Relaxed structures: Si/Si0.625Ge0.375 on Si0.625Ge0.375(110)

Each layer is strained to the substrate's lattice, and an alloy is one quasirandom cell.

Bulk Si, strained in its (110) plane (Si), relaxed in r2SCAN+rVV10:
{"group": "Imma", "cell": {"a": 3.814, "b": 3.899, "c": 5.514}, "sites": [["Si", "4e", 0, 0.25, 0.1237]]}

Bulk Si0.625Ge0.375, strained in its (110) plane (12 Ge and 20 Si atoms), relaxed in r2SCAN+rVV10:
32
Lattice="7.798 0 0 0 11.028 0 0 0 7.7796" pbc="T T T"
Si 3.897 0.026 1.001
Si 0.004 0.052 0.98
Si 1.941 4.142 0.976
Si 5.854 4.163 1.009
Si 3.898 5.482 1
Si 7.796 5.509 0.98
Ge 1.943 9.68 1.01
Ge 5.856 9.685 0.954
Si 3.906 1.415 2.893
Si 7.792 1.416 2.893
Si 1.945 2.756 2.907
Si 5.853 2.762 2.903
Si 0.023 6.877 2.891
Si 3.875 6.876 2.891
Si 1.945 8.223 2.901
Ge 5.852 8.244 2.928
Ge 3.923 0.001 4.834
Si 5.855 4.111 4.827
Ge 3.894 5.474 4.832
Ge 1.943 9.621 4.826
Ge 7.777 0.03 4.855
Si 1.94 4.09 4.858
Ge 0.003 5.502 4.854
Si 5.858 9.629 4.879
Si 0.025 1.397 6.832
Ge 3.872 1.396 6.833
Si 1.924 2.782 6.817
Ge 5.874 2.789 6.822
Ge 3.93 6.871 6.833
Si 7.77 6.872 6.832
Ge 1.925 8.249 6.824
Si 5.874 8.271 6.798

A superlattice of the two layers (24 Ge and 104 Si atoms), relaxed in r2SCAN:
128
Lattice="7.798 0 0 0 11.028 0 0 0 30.8162" pbc="T T T"
Si 1.94 4.147 0.949
Si 0.001 0.003 0.966
Si 5.856 4.157 0.994
Si 3.901 5.486 0.993
Si 7.794 5.516 0.97
Si 1.942 9.672 1.001
Si 5.858 9.657 0.958
Si 3.9 11 0.99
Si 0 1.389 2.874
Si 3.9 1.387 2.875
Si 5.851 2.747 2.879
Si 1.948 2.751 2.858
Si 0.002 6.905 2.876
Si 3.897 6.903 2.876
Si 1.947 8.265 2.886
Si 5.85 8.264 2.865
Si 1.95 4.144 4.769
Si 5.847 4.145 4.781
Si 0 5.506 4.777
Si 3.899 5.51 4.781
Si 1.95 9.659 4.786
Si 5.847 9.659 4.772
Si 0 11.021 4.778
Si 3.898 11.024 4.782
Si 0 1.388 6.683
Si 3.899 1.389 6.687
Si 1.949 2.752 6.68
Si 5.848 2.753 6.687
Si 0 6.9 6.683
Si 3.899 6.901 6.687
Si 1.949 8.264 6.687
Si 5.848 8.265 6.678
Si 1.949 4.144 8.59
Si 5.848 4.144 8.594
Si 0 5.508 8.591
Si 3.899 5.508 8.593
Si 1.949 9.659 8.588
Si 5.848 9.66 8.583
Si 0 11.023 8.589
Si 3.898 11.023 8.591
Si 0 1.385 10.499
Si 3.899 1.385 10.499
Si 1.949 2.749 10.499
Si 5.848 2.749 10.499
Si -0.001 6.904 10.495
Si 3.899 6.904 10.495
Si 1.949 8.268 10.492
Si 5.848 8.268 10.488
Si 1.949 4.149 12.402
Si 5.848 4.146 12.402
Si 3.9 5.507 12.398
Si 7.797 5.508 12.399
Si 1.949 9.659 12.396
Si 5.848 9.657 12.397
Si 0 11.022 12.409
Si 3.899 11.022 12.407
Si 0.002 1.404 14.307
Si 3.897 1.404 14.304
Si 1.949 2.764 14.313
Si 5.848 2.761 14.313
Si 0.001 6.892 14.309
Si 3.897 6.893 14.306
Si 5.848 8.248 14.287
Si 1.949 8.25 14.283
Si 0.004 0.044 16.226
Si 3.895 0.048 16.222
Si 1.95 4.138 16.238
Si 5.847 4.149 16.225
Si 0.003 5.499 16.221
Si 3.896 5.503 16.217
Ge 1.95 9.665 16.22
Ge 5.847 9.686 16.207
Si 3.905 1.414 18.135
Si 7.792 1.413 18.136
Si 5.851 2.766 18.14
Si 0.022 6.87 18.133
Si 3.876 6.871 18.131
Si 1.947 8.222 18.131
Si 1.947 2.756 18.165
Ge 5.851 8.243 18.18
Ge 7.776 0.031 20.102
Si 1.939 4.088 20.113
Si 5.857 4.109 20.069
Ge 0.003 5.503 20.102
Ge 3.893 5.471 20.074
Ge 1.941 9.618 20.063
Si 5.86 9.626 20.131
Ge 3.924 11.027 20.075
Si 0.025 1.394 22.082
Ge 3.872 1.392 22.078
Si 1.924 2.781 22.069
Ge 5.874 2.788 22.066
Ge 3.931 6.869 22.078
Si 7.769 6.871 22.081
Ge 1.924 8.249 22.068
Si 5.875 8.271 22.052
Si 3.897 0.025 24.029
Si 0.004 0.051 24.01
Si 1.942 4.141 24.005
Si 5.855 4.162 24.034
Si 3.898 5.481 24.027
Si 7.797 5.507 24.008
Ge 1.943 9.677 24.043
Ge 5.857 9.682 23.991
Si 3.906 1.416 25.92
Si 7.792 1.417 25.92
Si 1.945 2.757 25.934
Si 5.853 2.764 25.929
Si 0.024 6.871 25.922
Si 3.874 6.87 25.922
Si 1.945 8.218 25.936
Ge 5.853 8.239 25.966
Ge 3.924 0.001 27.859
Ge 7.777 0.029 27.879
Si 1.94 4.082 27.889
Si 5.856 4.107 27.858
Ge 0.004 5.501 27.887
Ge 3.893 5.473 27.867
Ge 1.943 9.617 27.865
Si 5.859 9.628 27.916
Si 1.923 2.769 29.844
Ge 5.875 2.778 29.85
Si 0.023 1.378 29.865
Ge 3.875 1.377 29.87
Ge 3.932 6.879 29.867
Si 7.768 6.879 29.863
Ge 1.923 8.263 29.883
Si 5.876 8.288 29.851
